Relaxed surfaces of LaPdP (P63/mmc)

Miller indices refer to the conventional cell with roughly a = 4.3 Å, c = 8.1 Å. A slab's termination, or an adsorbate's site, needn't be the most stable one. Unless it was free, the lattice is the bulk crystal's, which may come from another functional.

A (10-12) slab (6 La, 6 P and 6 Pd atoms), relaxed in RPBE:
18
Lattice="4.3203 0 0 0 11.0065 0 0 0 22.0421" pbc="T T F"
Pd 2.16 0.375 7.905
P 0 6.223 8.03
La 2.16 8.27 8.256
La 0 2.928 8.503
Pd 2.16 5.144 8.686
P 0 10.9 8.706
Pd 0 9.085 10.434
P 2.16 3.554 10.621
La 2.16 0.416 11.021
La 0 5.919 11.021
P 2.16 8.284 11.421
Pd 0 2.753 11.609
P 0 0.938 13.336
Pd 2.16 6.694 13.356
La 0 8.91 13.539
La 2.16 3.568 13.786
P 0 5.615 14.012
Pd 2.16 0.456 14.137

A (10-12) slab with H added as an adsorbate (1 H, 12 La, 12 P and 12 Pd atoms), relaxed in RPBE with the first 20 atoms held:
37
Lattice="8.6405 0 0 0 11.0065 0 0 0 22.0421" pbc="T T F"
Pd 2.16 0.375 6.655
Pd 6.48 0.375 6.655
P 0 6.223 6.78
P 4.32 6.223 6.78
La 2.16 8.27 7.006
La 6.48 8.27 7.006
La 0 2.928 7.253
La 4.32 2.928 7.253
Pd 2.16 5.144 7.436
Pd 6.48 5.144 7.436
P 0 10.9 7.456
P 4.32 10.9 7.456
Pd 0 9.085 9.184
Pd 4.32 9.085 9.184
P 2.16 3.554 9.371
P 6.48 3.554 9.371
La 2.16 0.416 9.771
La 6.48 0.416 9.771
La 0 5.919 9.771
La 4.32 5.919 9.771
P 6.48 8.265 10.142
P 2.16 8.287 10.175
Pd 0.001 2.76 10.333
Pd 4.319 2.76 10.333
P 4.378 1.003 12.081
P 8.583 1.003 12.081
Pd 6.48 6.618 12.052
Pd 2.16 6.692 12.098
La 4.398 8.889 12.349
La 8.563 8.889 12.349
La 6.48 3.474 12.552
La 2.16 3.576 12.556
P 0.002 5.589 12.746
P 4.318 5.589 12.746
Pd 2.16 0.491 12.814
Pd 6.48 0.213 12.973
H 6.48 9.551 13.664

A (10-12) slab with H added as an adsorbate (1 H, 12 La, 12 P and 12 Pd atoms), relaxed in RPBE with the first 20 atoms held:
37
Lattice="8.6405 0 0 0 11.0065 0 0 0 22.0421" pbc="T T F"
Pd 2.16 0.375 6.655
Pd 6.48 0.375 6.655
P 0 6.223 6.78
P 4.32 6.223 6.78
La 2.16 8.27 7.006
La 6.48 8.27 7.006
La 0 2.928 7.253
La 4.32 2.928 7.253
Pd 2.16 5.144 7.436
Pd 6.48 5.144 7.436
P 0 10.9 7.456
P 4.32 10.9 7.456
Pd 0 9.085 9.184
Pd 4.32 9.085 9.184
P 2.16 3.554 9.371
P 6.48 3.554 9.371
La 2.16 0.416 9.771
La 6.48 0.416 9.771
La 0 5.919 9.771
La 4.32 5.919 9.771
P 2.16 8.252 10.13
P 6.48 8.289 10.156
Pd 4.322 2.768 10.352
Pd 8.639 2.768 10.352
P 0.003 0.957 12.055
P 4.317 0.957 12.055
Pd 6.48 6.742 12.088
Pd 2.16 6.726 12.23
La 0.067 8.908 12.336
La 4.253 8.908 12.336
La 2.16 3.637 12.519
La 6.48 3.597 12.568
P 4.36 5.597 12.721
P 8.601 5.597 12.721
Pd 6.48 0.511 12.909
Pd 2.16 0.569 12.933
H 2.16 8.281 13.375

A (10-12) slab with Cl added as an adsorbate (1 Cl, 12 La, 12 P and 12 Pd atoms), relaxed in RPBE with the first 20 atoms held:
37
Lattice="8.6405 0 0 0 11.0065 0 0 0 22.0421" pbc="T T F"
Pd 2.16 0.375 6.655
Pd 6.48 0.375 6.655
P 0 6.223 6.78
P 4.32 6.223 6.78
La 2.16 8.27 7.006
La 6.48 8.27 7.006
La 0 2.928 7.253
La 4.32 2.928 7.253
Pd 2.16 5.144 7.436
Pd 6.48 5.144 7.436
P 0 10.9 7.456
P 4.32 10.9 7.456
Pd 0 9.085 9.184
Pd 4.32 9.085 9.184
P 2.16 3.554 9.371
P 6.48 3.554 9.371
La 2.16 0.416 9.771
La 6.48 0.416 9.771
La 0 5.919 9.771
La 4.32 5.919 9.771
P 2.16 8.301 10.18
P 6.48 8.284 10.177
Pd 4.324 2.761 10.337
Pd 8.637 2.761 10.337
P 0.024 0.955 12.037
P 4.296 0.955 12.037
Pd 2.16 6.611 12.033
Pd 6.48 6.713 12.098
La 0.07 8.887 12.395
La 4.25 8.887 12.395
La 2.16 3.51 12.54
La 6.48 3.57 12.554
P 4.336 5.567 12.723
P 8.625 5.567 12.723
Pd 6.48 0.481 12.859
Pd 2.16 0.478 12.977
Cl 2.16 9.117 14.443

A (10-12) slab with Cl added as an adsorbate (1 Cl, 12 La, 12 P and 12 Pd atoms), relaxed in RPBE with the first 20 atoms held:
37
Lattice="8.6405 0 0 0 11.0065 0 0 0 22.0421" pbc="T T F"
Pd 2.16 0.375 6.655
Pd 6.48 0.375 6.655
P 0 6.223 6.78
P 4.32 6.223 6.78
La 2.16 8.27 7.006
La 6.48 8.27 7.006
La 0 2.928 7.253
La 4.32 2.928 7.253
Pd 2.16 5.144 7.436
Pd 6.48 5.144 7.436
P 0 10.9 7.456
P 4.32 10.9 7.456
Pd 0 9.085 9.184
Pd 4.32 9.085 9.184
P 2.16 3.554 9.371
P 6.48 3.554 9.371
La 2.16 0.416 9.771
La 6.48 0.416 9.771
La 0 5.919 9.771
La 4.32 5.919 9.771
P 2.155 8.291 10.179
P 6.485 8.291 10.179
Pd 0 2.772 10.331
Pd 4.32 2.747 10.358
P 4.32 0.913 12.046
P 0 0.973 12.019
Pd 2.164 6.67 12.076
Pd 6.477 6.67 12.076
La 4.32 8.867 12.312
La 0 8.88 12.518
La 2.159 3.555 12.561
La 6.481 3.555 12.561
P 0 5.549 12.704
P 4.32 5.596 12.75
Pd 2.161 0.506 12.911
Pd 6.48 0.506 12.911
Cl 0 9.287 15.148
